Relaxed structures: F-43m ScNiSb(110) on Pnnm InS(010)

2 cells of ScNiSb(110) on 3 of InS(010), with [1-10] along [100]; the film is strained by +4.6% and −2.2% in the plane and −0.6% along its normal. The learned potential PET-MAD placed the film on the substrate, for up to three pairs of terminations. DFT then relaxed up to 6 Å on each side of the interface, with the rest of the substrate held and the rest of the film rigid, and the same atoms of each slab alone.

The interface (30 In, 22 Ni, 30 S, 22 Sb and 22 Sc atoms), relaxed in r2SCAN+rVV10:
126
Lattice="0 4.4877 0 -11.8632 0 0 0 0 64" pbc="T T F"
S -9.901 1.84 7.56
S -5.947 1.84 7.56
S -1.993 1.84 7.56
In -7.928 0.785 8.544
In -3.974 0.785 8.544
In -0.019 0.785 8.544
In -7.908 3.924 10.971
In -3.953 3.924 10.971
In 0.001 3.924 10.971
S -9.886 2.329 11.307
S -5.932 2.329 11.307
S -1.977 2.329 11.307
S -7.909 0.085 13.403
S -3.954 0.085 13.403
S 0 0.085 13.403
In -9.886 1.684 13.764
In -5.932 1.684 13.764
In -1.977 1.684 13.764
In -9.886 2.804 16.314
In -5.932 2.804 16.314
In -1.977 2.804 16.314
S -7.909 4.403 16.675
S -3.954 4.403 16.675
S 0 4.403 16.675
S -9.886 2.159 18.753
S -5.932 2.159 18.753
S -1.977 2.159 18.753
In -7.909 0.56 19.114
In -3.954 0.56 19.114
In 0 0.56 19.114
In -7.909 3.928 21.664
In -3.954 3.928 21.664
In 0 3.928 21.664
S -9.886 2.328 22.025
S -5.932 2.328 22.025
S -1.977 2.328 22.025
S -7.909 0.085 24.103
S -3.954 0.085 24.103
S 0 0.085 24.103
In -9.886 1.684 24.464
In -5.932 1.684 24.464
In -1.977 1.684 24.464
In -9.886 2.804 27.014
In -5.932 2.804 27.014
In -1.977 2.804 27.014
S -7.909 4.403 27.375
S -3.954 4.403 27.375
S 0 4.403 27.375
S -9.938 2.188 29.441
S -5.861 2.165 29.546
S -1.973 2.151 29.509
In -7.927 0.735 29.674
In -3.852 0.37 29.92
In -0.036 0.47 29.875
In -7.727 3.446 31.64
In -11.313 4.164 32.558
In -3.977 3.773 32.666
S -9.543 2.291 32.799
S -1.587 2.696 33.349
S -6.28 2.789 33.494
Sc -7.228 0.493 34.871
Sc -1.37 0.562 35.027
Ni -8.961 2.628 35.017
Sb -4.252 0.617 35.222
Ni -2.865 2.834 35.221
Sb -10.273 0.395 35.275
Sb -7.402 2.735 37.122
Ni -5.962 0.51 37.168
Sc -4.426 2.797 37.24
Ni -11.859 0.476 37.266
Sc -10.383 2.686 37.25
Sb -1.43 2.745 37.284
Sc -7.412 0.492 39.312
Sb -4.439 0.514 39.344
Ni -8.863 2.73 39.331
Sb -10.347 0.48 39.369
Sc -1.488 0.499 39.368
Ni -2.97 2.751 39.371
Ni -11.857 0.498 41.475
Ni -5.926 0.498 41.475
Sc -10.374 2.741 41.476
Sb -7.387 2.74 41.474
Sc -4.443 2.741 41.476
Sb -1.456 2.74 41.474
Sb -10.353 0.496 43.606
Sc -7.408 0.497 43.607
Sb -4.421 0.496 43.606
Sc -1.477 0.497 43.607
Ni -8.891 2.741 43.607
Ni -2.96 2.741 43.607
Ni -11.857 0.498 45.739
Ni -5.926 0.498 45.739
Sc -10.374 2.741 45.739
Sb -7.387 2.74 45.737
Sc -4.443 2.741 45.739
Sb -1.456 2.74 45.737
Sb -10.353 0.496 47.869
Sc -7.408 0.497 47.871
Sb -4.421 0.496 47.869
Sc -1.477 0.497 47.871
Ni -8.891 2.741 47.87
Ni -2.96 2.741 47.87
Ni -11.857 0.498 50.002
Ni -5.926 0.498 50.002
Sc -10.374 2.741 50.002
Sb -7.387 2.74 50.001
Sc -4.443 2.741 50.002
Sb -1.456 2.74 50.001
Sb -10.353 0.496 52.11
Sc -7.408 0.497 52.118
Sb -4.421 0.496 52.11
Sc -1.476 0.497 52.118
Ni -8.893 2.738 52.113
Ni -2.961 2.738 52.113
Ni -5.934 0.496 54.217
Ni -0.002 0.496 54.217
Sb -7.386 2.741 54.238
Sb -1.454 2.741 54.238
Sc -10.377 2.739 54.266
Sc -4.445 2.739 54.266
Ni -9.007 2.738 56.221
Ni -3.075 2.738 56.221
Sc -7.455 0.498 56.258
Sc -1.523 0.498 56.258
Sb -10.393 0.495 56.501
Sb -4.461 0.495 56.501

The strained slab of F-43m ScNiSb(110) alone (22 Ni, 22 Sb and 22 Sc atoms), relaxed in r2SCAN+rVV10:
66
Lattice="0 4.4877 0 -11.8632 0 0 0 0 34.56" pbc="T T F"
Sb -10.452 0.506 6.507
Sb -4.521 0.506 6.507
Sc -7.502 0.506 6.755
Sc -1.571 0.506 6.755
Ni -8.992 2.749 6.805
Ni -3.061 2.749 6.805
Sc -10.385 2.75 8.739
Sc -4.454 2.75 8.739
Ni -5.984 0.506 8.784
Ni -0.053 0.506 8.784
Sb -7.39 2.75 8.768
Sb -1.459 2.75 8.768
Sb -10.373 0.506 10.889
Sc -7.433 0.506 10.896
Sb -4.441 0.506 10.889
Sc -1.501 0.506 10.896
Ni -8.895 2.75 10.896
Ni -2.963 2.75 10.896
Ni -5.934 0.507 13.018
Ni -0.003 0.507 13.018
Sb -7.396 2.749 13.016
Sb -1.464 2.749 13.016
Sc -10.383 2.75 13.018
Sc -4.451 2.75 13.018
Sb -10.362 0.505 15.148
Sc -7.417 0.506 15.15
Sb -4.43 0.505 15.148
Sc -1.486 0.506 15.15
Ni -8.9 2.751 15.149
Ni -2.968 2.751 15.149
Ni -5.934 0.507 17.281
Ni -0.003 0.507 17.281
Sb -7.396 2.749 17.28
Sb -1.464 2.749 17.28
Sc -10.383 2.75 17.281
Sc -4.451 2.75 17.281
Sb -10.362 0.505 19.411
Sc -7.417 0.506 19.413
Sb -4.43 0.505 19.411
Sc -1.486 0.506 19.413
Ni -8.9 2.751 19.413
Ni -2.968 2.751 19.413
Ni -5.934 0.507 21.544
Ni -0.003 0.507 21.544
Sb -7.396 2.749 21.543
Sb -1.464 2.749 21.543
Sc -10.383 2.75 21.545
Sc -4.451 2.75 21.545
Sb -10.361 0.505 23.652
Sc -7.417 0.507 23.66
Sb -4.43 0.505 23.652
Sc -1.485 0.507 23.66
Ni -8.901 2.748 23.656
Ni -2.97 2.748 23.656
Ni -5.942 0.505 25.759
Ni -0.011 0.505 25.759
Sc -10.385 2.749 25.808
Sc -4.454 2.749 25.808
Sb -7.395 2.75 25.78
Sb -1.463 2.75 25.78
Sc -7.464 0.507 27.8
Sc -1.532 0.507 27.8
Ni -9.016 2.747 27.763
Ni -3.084 2.747 27.763
Sb -10.402 0.504 28.043
Sb -4.47 0.504 28.043
